Relaxed structures from a DFT study of an O vacancy near the interface of amorphous HfO2 on amorphous InGaZn4O7

They can include metastable forms and reference structures, such as a clean host or a free molecule. Learned potentials proposed many of the starting structures, and made any amorphous part.

A reaction's end (Ga11H2Hf40In11O156Zn44, charge +2), relaxed in r2SCAN:
264
Lattice="11 0 0 0 11 0 0 0 26.5684" pbc="T T T"
O 4.372 8.582 0.158
O 10.937 7.097 0.527
O 2.955 6.454 0.637
O 9.712 9.474 0.826
In 1.46 2.483 0.865
O 6.75 8.945 0.913
Zn 0.159 10.756 1.025
Zn 7.333 7.089 1.059
O 6.167 5.528 1.275
Zn 5.894 1.759 1.431
Zn 2.832 8.328 1.441
O 1.311 4.458 1.463
O 1.83 9.916 1.52
O 5.137 10.949 1.547
In 7.984 10.479 1.555
Zn 4.418 5.982 1.95
O 10.854 1.531 2.008
Zn 3.294 0.002 2.191
Zn 10.162 7.914 2.153
O 7.792 1.405 2.277
O 2.604 1.807 2.491
Zn 5.531 9.1 2.501
O 5.391 3.207 2.584
O 8.9 4.088 2.614
Zn 6.922 4.333 2.643
Ga 9.293 2.323 2.738
O 8.418 7.217 2.742
O 4.224 7.772 2.863
Zn 1.467 5.157 3.204
O 3.446 5.388 3.598
O 0.104 6.484 3.639
O 7.04 9.925 3.569
Zn 0.963 1.786 3.739
In 3.716 3.175 3.725
O 10.227 9.139 3.894
In 9.053 5.658 4.066
O 3.951 10.544 4.053
Zn 5.761 0.198 4.354
O 1.699 3.493 4.406
Zn 8.189 8.616 4.385
O 9.934 1.835 4.483
O 7.11 4.815 4.578
Ga 3.601 7.028 4.561
O 2.169 8.322 4.577
Zn 10.098 10.899 4.71
Ga 0.381 7.934 4.757
O 4.997 2.016 5.04
O 1.225 0.245 5.161
Ga 2.704 9.987 5.212
Zn 6.354 3.307 5.416
O 8.257 7.15 5.64
O 5.024 7.319 5.692
O 10.036 4.916 5.828
Zn 1.024 4.644 5.855
Zn 6.528 6.093 6.009
Zn 9.539 3.019 6.064
O 2.329 6.049 6.249
O 8.921 10.373 6.15
O 5.983 10.779 6.354
O 0.07 7.932 6.574
Ga 1.139 1.282 6.718
O 7.759 2.348 6.724
Zn 5.369 8.931 6.674
Zn 4.642 1.23 6.766
O 5.41 4.487 6.843
Ga 7.651 0.431 6.931
O 0.43 2.945 6.883
O 3.259 9.414 6.928
Zn 3.727 5.245 7.33
In 9.481 6.534 7.269
Zn 10.2 9.554 7.424
O 2.826 1.05 7.464
Zn 1.93 7.608 7.565
O 0.067 0.302 7.866
O 7.731 5.401 7.959
In 6.635 3.55 8.35
O 6.358 8.236 8.28
O 5.253 1.95 8.479
Ga 2.634 10.388 8.509
Zn 0.714 3.95 8.572
O 7.612 0.152 8.744
O 2.691 4.035 8.749
O 10.762 5.631 8.702
O 3.491 6.809 8.774
O 9.4 8.391 8.816
O 1.408 9.048 8.909
Zn 3.352 2.262 9.231
Zn 4.62 8.275 9.295
In 6.77 6.375 9.501
Ga 0.267 0.99 9.58
O 4.191 10.14 9.632
Zn 5.677 0.563 9.771
O 10.904 2.731 9.843
In 7.648 9.271 9.788
O 2.058 0.705 9.937
O 5.449 4.772 10.007
Zn 8.322 1.208 10.279
In 3.377 5.353 10.297
O 7.482 2.946 10.36
Ga 10.246 6.006 10.402
In 10.882 9.042 10.411
O 10.006 0.098 10.575
O 6.043 7.912 10.762
O 8.397 6.111 10.861
O 4.249 1.846 11.023
O 0.428 7.182 11.146
O 6.919 10.937 11.193
Zn 5.672 3.235 11.331
Zn 8.475 4.175 11.541
O 8.885 8.886 11.52
In 3.322 10.778 11.545
Zn 0.55 3.168 11.594
O 10.397 4.675 11.717
O 2.382 4.234 11.807
O 3.659 6.715 11.998
O 1.526 9.724 11.999
Zn 2.02 7.841 12.193
Ga 5.15 7.761 12.365
Zn 9.156 10.63 12.376
Zn 2.897 2.408 12.469
Zn 8.25 7.352 12.543
O 4.615 9.477 12.749
H 7.784 1.619 12.939
O 0.951 1.936 13.005
Zn 6.233 10.679 13.039
O 8.72 1.448 13.127
O 5.113 3.819 13.107
Zn 0.125 5.704 13.195
O 7.966 4.02 13.366
Zn 3.37 5.043 13.362
O 3.576 0.74 13.493
O 6.39 6.98 13.475
H 6.157 1.287 13.564
Zn 1.069 10.837 13.745
O 1.414 7.022 13.812
O 9.565 6.81 13.868
O 10.175 10.05 13.921
Zn 6.418 4.97 14.029
O 7.228 9.527 14.275
Zn 10.905 8.268 14.386
Ga 8.989 2.977 14.455
O 2.933 3.13 14.487
O 10.611 4.307 14.632
Hf 4.719 2.249 14.665
Zn 3.814 10.077 14.685
Hf 0.962 2.646 15.017
O 1.899 9.412 15.008
O 3.278 5.719 15.132
O 1.388 0.813 15.525
Hf 6.554 7.837 15.521
O 4.376 8.336 15.497
Hf 8.805 10.125 15.452
O 10.023 1.915 15.575
O 7.359 5.89 15.562
Hf 9.408 5.742 15.66
Hf 2.366 7.478 15.724
O 5.26 3.795 15.919
O 4.867 0.767 15.994
O 0.277 7.122 16.11
O 8.57 8.147 16.068
O 8.378 3.801 16.163
O 7.762 0.66 16.286
O 10.484 9.7 16.517
O 1.667 3.5 16.752
Hf 3.386 4.644 16.845
O 5.642 6.694 17.04
O 6.24 9.281 17.021
Hf 1.334 10.511 17.081
Hf 8.905 2.127 17.411
Hf 6.593 4.875 17.372
O 2.581 8.94 17.438
Hf 6.04 0.235 17.542
O 3.017 6.486 17.524
O 9.528 6.029 17.638
Hf 10.288 7.973 17.743
Hf 4.526 8.219 17.865
O 2.157 0.975 18.144
O 10.443 0.963 18.143
O 4.816 4.372 18.326
O 10.179 3.48 18.414
Hf 0.988 2.495 18.558
O 7.583 3.367 18.562
O 4.698 10.145 18.67
O 7.761 0.694 18.764
O 8.7 8.786 18.785
O 0.226 9.587 18.804
O 7.348 5.977 18.984
O 5.284 1.664 19.137
O 2.291 4.045 19.174
O 0.534 7.121 19.299
Hf 9.048 4.929 19.431
Hf 9.478 10.654 19.602
O 5.467 7.731 19.69
Hf 4.197 3.355 19.997
Hf 7.569 7.793 20.167
Hf 1.66 5.699 20.284
Hf 4.368 0.07 20.378
Hf 7.202 2.071 20.44
Hf 1.151 8.857 20.446
O 0.768 2.116 20.534
O 2.433 10.412 20.485
O 9.1 1.324 20.749
O 10.808 4.796 20.731
O 2.713 7.537 20.699
O 8.937 6.549 20.894
O 8.448 3.783 20.998
O 3.402 1.751 21.075
O 5.836 3.519 21.068
O 8.47 9.574 21.144
O 10.935 10.453 21.145
O 6.219 0.436 21.236
O 3.532 5.037 21.175
Hf 10.192 2.821 21.612
Hf 4.651 7.446 21.579
Hf 1.655 0.773 21.849
O 4.609 9.544 21.801
O 0 8.004 22.038
O 6.675 8.125 22.083
O 1.347 5.897 22.352
O 5.767 5.947 22.527
Hf 10.069 6.022 22.56
O 7.455 2.272 22.724
Hf 9.806 9.787 22.792
Hf 6.383 10.129 22.762
O 10.892 1.29 22.908
Hf 6.587 4.095 22.94
O 1.75 3.268 22.956
O 1.75 9.705 22.958
Hf 3 4.692 23.14
O 10.282 4.013 23.254
O 3.582 7.259 23.326
O 8.21 5.474 23.431
Hf 1.566 7.703 23.449
O 4.65 3.514 23.649
O 8.921 8.063 23.612
O 8.207 10.758 23.57
O 2.402 1 23.769
Hf 7.045 7.105 23.992
O 5.644 0.521 24.194
Hf 0.55 2.488 24.512
O 10.979 6.7 24.489
O 5.944 8.845 24.496
Hf 7.724 1.469 24.645
O 10.777 9.629 24.653
O 2.47 5.676 24.849
Hf 4.055 1.907 24.865
O 9.534 2.038 25.037
O 7.238 3.576 24.968
Zn 9.146 4.094 24.962
Hf 1.85 10.421 24.963
O 5.596 6.073 25.173
O 2.163 8.41 25.267
Hf 3.93 7.151 25.449
O 2.406 2.91 25.61
Hf 9.855 8.072 25.617
O 3.633 0.035 25.79
O 10.971 4.072 25.785
O 8.138 7.084 25.835
O 0.815 0.862 26.018
Hf 5.504 10.153 26.096
Zn 5.936 4.389 26.224
O 7.226 0.346 26.297
O 5.169 2.57 26.354
Hf 1.105 5.628 26.4

A reaction's end (Ga11H2Hf40In11O156Zn44, charge +2), relaxed in r2SCAN:
264
Lattice="11 0 0 0 11 0 0 0 26.5684" pbc="T T T"
O 4.392 8.603 0.054
O 2.944 6.457 0.603
O 10.924 7.114 0.559
In 1.469 2.552 0.813
O 6.766 8.967 0.87
O 9.691 9.501 0.879
Zn 0.099 10.819 1.012
Zn 7.324 7.107 1.083
O 6.151 5.555 1.295
Zn 2.815 8.373 1.299
O 1.847 9.99 1.277
Zn 5.881 1.778 1.4
O 1.317 4.503 1.444
O 5.147 10.964 1.519
In 7.962 10.512 1.574
Zn 4.379 5.976 1.91
O 10.836 1.584 1.985
Zn 3.285 0.041 2.09
Zn 10.139 7.931 2.178
O 7.756 1.436 2.315
O 2.586 1.837 2.44
Zn 5.53 9.143 2.439
O 5.343 3.235 2.543
O 8.871 4.11 2.619
Zn 6.893 4.328 2.64
Ga 9.273 2.347 2.736
O 4.199 7.829 2.739
O 8.392 7.244 2.772
Zn 1.446 5.18 3.198
O 3.42 5.452 3.604
O 7.021 9.929 3.556
Zn 0.952 1.807 3.697
In 3.689 3.198 3.703
O 0.077 6.473 3.664
O 10.249 9.131 3.898
O 3.909 10.569 3.965
In 9.008 5.673 4.072
Zn 5.719 0.216 4.302
O 1.68 3.507 4.384
Ga 3.645 7.15 4.418
Zn 8.181 8.654 4.431
O 9.926 1.838 4.471
O 7.052 4.826 4.564
O 2.164 8.329 4.585
Zn 10.119 10.904 4.675
Ga 0.382 7.913 4.78
O 4.957 2.052 5.027
O 1.216 0.269 5.131
Ga 2.702 10.021 5.175
Zn 6.313 3.333 5.449
O 4.986 7.389 5.623
O 8.183 7.149 5.668
Zn 0.953 4.605 5.848
O 9.965 4.905 5.828
Zn 6.443 6.141 5.928
Zn 9.504 3.006 6.053
O 8.901 10.347 6.078
O 5.975 10.799 6.293
O 2.165 5.952 6.448
O 10.987 7.904 6.567
Zn 4.588 1.197 6.722
Ga 1.114 1.288 6.699
O 7.732 2.352 6.695
Zn 5.328 8.961 6.692
Ga 7.643 0.434 6.847
O 0.375 2.934 6.891
O 5.442 4.582 6.896
O 3.351 9.577 6.864
In 9.429 6.505 7.271
Zn 3.698 5.236 7.355
Zn 10.164 9.543 7.388
O 2.789 1.104 7.463
O 0.051 0.275 7.84
Zn 1.659 7.327 7.793
O 7.835 5.316 8.127
O 6.328 8.186 8.264
O 5.258 1.952 8.419
In 6.651 3.535 8.371
Ga 2.613 10.346 8.459
O 7.643 0.114 8.648
Zn 0.747 3.979 8.557
O 10.889 5.742 8.687
O 2.708 4.006 8.788
O 3.465 6.749 8.85
O 9.402 8.378 8.805
O 1.391 8.987 8.864
Zn 3.335 2.224 9.204
Zn 4.593 8.219 9.31
Ga 0.273 0.996 9.541
Zn 5.644 0.489 9.599
In 6.773 6.314 9.578
O 4.176 10.102 9.57
In 7.633 9.223 9.702
O 10.937 2.738 9.811
O 2.044 0.637 9.897
O 5.487 4.684 10.113
Zn 8.294 1.142 10.209
O 7.539 2.894 10.39
In 3.424 5.28 10.356
Ga 10.261 6.017 10.388
In 10.884 9.057 10.396
O 10.007 0.116 10.559
O 5.992 7.846 10.77
O 8.43 6.084 10.91
O 4.223 1.826 10.982
O 6.854 10.9 11.015
O 0.366 7.221 11.2
Zn 5.729 3.066 11.355
O 8.816 8.916 11.495
In 3.364 10.765 11.513
Zn 0.576 3.131 11.582
Zn 8.544 4.122 11.555
O 10.455 4.663 11.663
O 2.376 4.212 11.839
O 1.562 9.714 11.941
O 3.601 6.65 12.054
Zn 1.992 7.856 12.221
Ga 5.106 7.646 12.409
Zn 9.292 10.647 12.357
Zn 2.901 2.375 12.455
Zn 8.29 7.365 12.56
O 4.64 9.421 12.634
Zn 6.479 10.175 12.705
O 0.917 1.869 12.976
Zn 0.062 5.661 13.2
O 5.506 3.388 13.27
O 6.444 6.854 13.395
O 3.655 0.745 13.461
H 5.767 0.882 13.468
O 8.286 3.978 13.456
Zn 2.852 5.223 13.492
O 8.424 0.845 13.62
H 6.506 0.997 13.659
Zn 1.121 10.774 13.728
O 1.462 6.9 13.811
O 10.294 9.88 13.835
Zn 6.538 4.89 13.907
O 9.521 6.723 13.953
O 7.238 9.368 14.213
O 2.866 3.188 14.345
Ga 8.682 2.478 14.447
Zn 10.923 8.152 14.451
O 10.844 4.357 14.705
Zn 3.933 10.085 14.659
Hf 4.584 2.332 14.77
O 2.026 9.407 14.948
Hf 0.929 2.612 14.999
O 4.479 8.211 15.152
O 3.207 5.644 15.306
Hf 8.799 10.272 15.267
O 1.43 0.775 15.49
Hf 9.271 5.358 15.515
O 7.242 5.782 15.547
Hf 6.538 7.797 15.502
O 10.027 1.871 15.59
Hf 2.525 7.524 15.772
O 4.841 0.707 15.973
O 8.211 3.58 16.054
O 5.061 3.739 16.136
O 8.518 8.292 16.106
O 0.529 7.468 16.23
O 7.704 0.671 16.298
O 10.383 9.887 16.467
O 1.74 3.353 16.747
O 6.097 9.263 16.964
Hf 1.372 10.416 16.986
Hf 3.319 4.656 17.064
O 5.661 6.715 17.096
O 2.832 9.028 17.345
Hf 8.865 2.086 17.448
Hf 6.536 4.87 17.433
O 9.551 5.985 17.372
Hf 5.995 0.215 17.547
Hf 10.093 8.05 17.526
O 3.066 6.561 17.672
Hf 4.603 8.179 18.03
O 2.099 0.86 18.123
O 10.383 0.974 18.246
O 10.22 3.503 18.275
Hf 0.981 2.411 18.535
O 7.599 3.382 18.541
O 4.838 4.481 18.498
O 0.239 9.498 18.69
O 7.729 0.706 18.781
O 4.838 10.102 18.83
O 7.464 6.001 18.945
O 8.673 8.818 18.874
O 2.318 4.032 19.11
O 5.248 1.679 19.164
O 0.48 7.028 19.343
Hf 9.174 4.951 19.352
Hf 9.465 10.655 19.609
O 5.519 7.649 19.779
Hf 4.205 3.334 20.069
Hf 7.609 7.751 20.223
Hf 1.671 5.679 20.27
Hf 1.111 8.791 20.374
Hf 4.4 0.068 20.475
O 0.762 2.049 20.514
Hf 7.232 2.111 20.454
O 2.461 10.341 20.56
O 10.866 4.729 20.724
O 2.724 7.511 20.714
O 9.092 1.294 20.79
O 8.559 3.765 20.861
O 9.005 6.521 20.889
O 3.391 1.736 21.141
O 5.872 3.559 21.09
O 10.933 10.397 21.078
O 6.242 0.513 21.3
O 3.455 4.915 21.264
O 8.398 9.634 21.265
Hf 10.216 2.796 21.615
Hf 4.657 7.481 21.657
O 4.72 9.552 21.845
Hf 1.649 0.729 21.875
O 10.994 8.004 22.055
O 6.726 8.056 22.102
O 1.332 5.88 22.372
Hf 10.086 5.988 22.549
O 5.703 5.964 22.581
O 7.522 2.394 22.724
Hf 6.615 10.083 22.675
O 1.571 3.135 22.842
O 10.838 1.159 22.933
Hf 9.919 9.878 22.859
Hf 6.505 4.135 22.996
O 1.616 9.732 23.05
Hf 2.835 4.534 23.168
O 10.235 3.995 23.26
O 8.202 5.508 23.4
O 3.583 7.439 23.38
Hf 1.549 7.699 23.467
O 4.586 3.492 23.624
O 8.293 10.857 23.604
O 8.91 8.18 23.698
O 2.398 0.966 23.801
Hf 7.088 7.124 24.052
O 5.7 0.575 24.2
Hf 0.48 2.438 24.522
O 10.943 6.712 24.503
O 6.094 8.92 24.461
Hf 7.699 1.512 24.643
Hf 4.069 1.866 24.843
O 2.431 5.707 24.788
O 10.745 9.71 24.779
O 7.209 3.62 24.995
Zn 9.126 4.126 24.976
O 9.511 2.074 25.092
Hf 1.843 10.409 25.062
O 5.606 6.093 25.195
O 2.08 8.376 25.321
Hf 3.92 7.132 25.421
O 2.384 2.973 25.489
Hf 9.841 8.105 25.648
O 3.667 0.043 25.794
O 10.97 4.09 25.778
O 8.159 7.043 25.876
O 0.815 0.924 26.037
Hf 5.557 10.178 26.031
O 7.233 0.412 26.326
Zn 5.91 4.405 26.261
O 5.111 2.608 26.355
Hf 1.078 5.67 26.371

A reaction's end (Ga11H2Hf40In11O156Zn44, charge +2), relaxed in r2SCAN:
264
Lattice="11 0 0 0 11 0 0 0 26.5684" pbc="T T T"
O 4.431 8.652 0.072
O 2.995 6.482 0.608
O 10.981 7.149 0.57
In 1.471 2.58 0.842
O 6.801 8.991 0.882
O 9.718 9.517 0.905
Zn 0.117 10.844 1.013
Zn 7.336 7.125 1.097
O 1.893 10.026 1.205
O 6.174 5.567 1.315
Zn 2.863 8.398 1.329
Zn 5.897 1.83 1.45
O 5.2 0.002 1.512
O 1.328 4.535 1.472
In 7.982 10.537 1.592
Zn 4.396 5.968 1.929
Zn 3.327 0.082 2.047
O 10.837 1.605 2.003
Zn 10.143 7.92 2.188
O 7.763 1.458 2.326
Zn 5.541 9.16 2.436
O 2.604 1.855 2.454
O 5.358 3.268 2.611
O 8.876 4.129 2.654
Zn 6.905 4.37 2.679
Ga 9.274 2.368 2.76
O 8.395 7.25 2.786
O 4.238 7.818 2.766
Zn 1.438 5.174 3.246
O 3.419 5.44 3.611
O 7.019 9.946 3.577
Zn 0.955 1.811 3.687
In 3.682 3.207 3.74
O 0.056 6.46 3.674
O 10.241 9.13 3.921
O 3.924 10.534 3.92
In 9.005 5.686 4.114
Zn 5.711 0.19 4.356
O 1.671 3.495 4.438
Ga 3.67 7.121 4.446
Zn 8.154 8.637 4.424
O 9.905 1.836 4.495
O 2.156 8.292 4.515
O 7.058 4.839 4.62
Zn 10.073 10.902 4.681
Ga 0.373 7.898 4.782
O 1.216 0.26 5.038
O 4.956 2.005 5.025
Ga 2.679 9.995 5.09
Zn 6.292 3.315 5.4
O 8.206 7.161 5.674
O 4.999 7.351 5.676
Zn 0.931 4.588 5.93
O 9.949 4.884 5.865
Zn 9.466 2.994 6.072
Zn 6.466 6.099 6.063
O 8.84 10.362 6.089
O 2.186 5.949 6.419
O 5.922 10.794 6.376
Ga 1.115 1.282 6.6
O 0.011 7.874 6.576
O 7.682 2.344 6.725
Zn 5.283 8.937 6.741
Zn 4.608 1.266 6.768
O 3.225 9.463 6.797
Ga 7.607 0.426 6.916
O 0.338 2.885 6.932
O 5.311 4.444 6.855
In 9.401 6.493 7.306
Zn 10.085 9.476 7.327
O 2.783 1.09 7.368
Zn 3.641 5.183 7.414
Zn 1.815 7.447 7.649
O 0.133 0.13 7.686
O 7.593 5.44 7.981
In 6.586 3.55 8.337
O 6.289 8.254 8.34
Ga 2.535 10.339 8.335
O 5.155 1.965 8.556
O 7.616 0.164 8.735
Zn 0.586 3.812 8.699
O 10.674 5.532 8.717
O 3.471 6.772 8.841
O 9.343 8.319 8.759
O 2.548 4.006 8.883
O 1.445 8.921 8.91
Zn 3.2 2.211 9.174
Ga 0.126 0.839 9.394
Zn 4.567 8.254 9.412
O 4.132 10.155 9.437
Zn 5.713 0.386 9.517
In 6.661 6.341 9.6
O 1.933 0.639 9.748
O 10.628 2.517 9.806
In 7.638 9.238 9.79
O 5.302 4.739 10.031
In 10.841 8.874 10.322
Zn 8.247 1.248 10.449
O 7.364 2.999 10.359
In 3.264 5.375 10.393
Ga 10.186 5.828 10.432
O 9.977 10.843 10.391
O 8.35 6.04 10.886
O 5.966 7.865 10.857
O 3.921 1.826 11.111
Zn 5.471 3.055 11.075
O 6.817 10.926 11.102
O 0.372 7.039 11.175
In 3.177 10.772 11.282
O 8.837 8.806 11.516
Zn 8.317 4.179 11.659
O 10.333 4.459 11.691
Zn 10.729 2.544 11.763
O 1.44 9.727 11.91
O 2.303 4.441 12.004
O 3.59 6.741 12.082
Zn 1.986 7.9 12.154
Zn 9.266 10.562 12.285
O 9.042 1.561 12.423
Zn 2.687 2.597 12.392
O 4.429 9.509 12.385
Zn 8.212 7.295 12.557
Ga 5.068 7.755 12.551
Zn 6.189 10.572 12.869
O 0.997 1.732 12.97
H 6.43 3.012 13.143
O 5.561 3.44 13.056
Zn 0.157 5.593 13.066
O 6.455 6.872 13.443
O 8.158 4.15 13.607
Zn 2.883 5.385 13.553
Zn 0.963 10.787 13.701
O 4.821 0.655 13.766
O 1.42 7.029 13.793
O 9.559 6.692 13.88
O 10.151 9.943 13.899
Ga 8.508 2.361 14.089
Zn 6.364 5.002 14.236
O 7.161 9.543 14.22
H 7.032 1.78 14.318
O 2.954 2.913 14.355
Zn 10.787 8.125 14.391
Zn 3.982 10.04 14.355
O 10.949 4.344 14.617
O 4.492 8.121 14.67
O 2.161 9.586 14.805
Hf 4.75 2.295 14.912
Hf 0.961 2.609 15.009
O 9.782 1.878 15.34
Hf 9.29 5.276 15.407
O 3.043 5.689 15.412
Hf 8.745 10.201 15.433
O 1.174 0.748 15.549
Hf 6.479 7.865 15.521
Hf 2.571 7.666 15.55
O 7.352 5.997 15.697
O 5.297 4.089 15.804
O 0.655 7.853 16.191
O 8.458 8.36 16.165
O 8.209 3.783 16.268
O 7.665 0.576 16.43
O 4.802 1.242 16.532
O 10.328 9.96 16.615
O 1.803 3.309 16.738
O 5.858 9.266 16.914
Hf 1.373 10.315 16.942
O 5.399 6.715 17.016
Hf 3.333 4.682 17.161
O 9.824 6.034 17.171
O 2.941 8.88 17.202
Hf 8.809 2.12 17.363
Hf 6.67 4.814 17.426
Hf 10.165 8.028 17.569
Hf 5.98 0.216 17.726
O 2.032 0.741 18.11
O 10.28 3.535 18.163
O 2.936 6.322 18.205
Hf 4.554 8.091 18.193
O 10.309 1.027 18.276
O 7.357 3.071 18.436
O 4.904 4.262 18.38
Hf 0.979 2.346 18.527
O 0.399 9.418 18.704
O 7.714 5.96 18.794
O 7.695 0.554 18.911
O 8.767 8.789 18.908
O 4.874 10.004 18.997
O 2.381 3.896 19.126
Hf 9.597 5.173 19.239
O 5.253 1.589 19.317
O 0.254 6.858 19.255
Hf 9.46 10.681 19.623
O 5.66 7.505 19.822
Hf 4.255 3.294 20.083
Hf 1.851 5.739 20.077
Hf 7.709 7.744 20.282
Hf 7.284 2.122 20.422
O 0.752 2.061 20.521
O 8.713 3.766 20.516
Hf 1.168 8.886 20.452
Hf 4.46 0.068 20.61
O 2.803 7.615 20.577
O 2.492 10.393 20.63
O 0.036 4.727 20.729
O 9.094 1.243 20.85
O 9.054 6.495 20.949
O 5.934 3.569 21.102
O 10.963 10.444 21.091
O 3.423 1.763 21.21
O 3.558 5.012 21.172
O 8.434 9.602 21.288
O 6.289 0.557 21.432
Hf 10.163 2.829 21.572
Hf 4.74 7.465 21.681
Hf 1.667 0.805 21.914
O 4.792 9.518 21.907
O 6.784 8.033 22.137
O 0.019 8.051 22.068
O 1.441 5.994 22.307
Hf 10.234 5.974 22.516
O 5.75 5.966 22.639
O 7.775 2.559 22.674
Hf 6.705 10.072 22.715
O 1.718 3.222 22.9
Hf 9.983 9.937 22.898
O 10.885 1.213 22.959
Hf 6.557 4.152 23.007
Hf 2.931 4.666 23.114
O 1.638 9.775 23.063
O 10.328 4.018 23.221
O 8.294 5.541 23.434
O 3.609 7.416 23.363
Hf 1.579 7.749 23.495
O 4.635 3.539 23.632
O 8.358 10.945 23.576
O 2.414 1.016 23.845
O 8.9 8.314 23.783
Hf 7.159 7.137 24.103
O 5.763 0.643 24.234
Hf 0.551 2.504 24.519
O 10.978 6.759 24.488
O 6.133 8.944 24.485
Hf 7.769 1.56 24.654
O 2.471 5.734 24.796
O 10.805 9.745 24.811
Hf 4.099 1.938 24.871
Zn 9.166 4.192 24.928
O 7.223 3.637 24.988
O 9.565 2.151 25.102
Hf 1.89 10.459 25.114
O 5.653 6.145 25.239
O 2.147 8.416 25.328
Hf 3.961 7.179 25.437
O 2.425 2.992 25.572
Hf 9.879 8.147 25.674
O 3.721 0.096 25.803
O 0.009 4.151 25.758
O 8.222 7.037 25.915
Hf 5.61 10.231 26.036
O 0.83 0.964 26.056
O 7.328 0.421 26.311
Zn 5.946 4.437 26.27
O 5.147 2.649 26.396
Hf 1.127 5.694 26.39
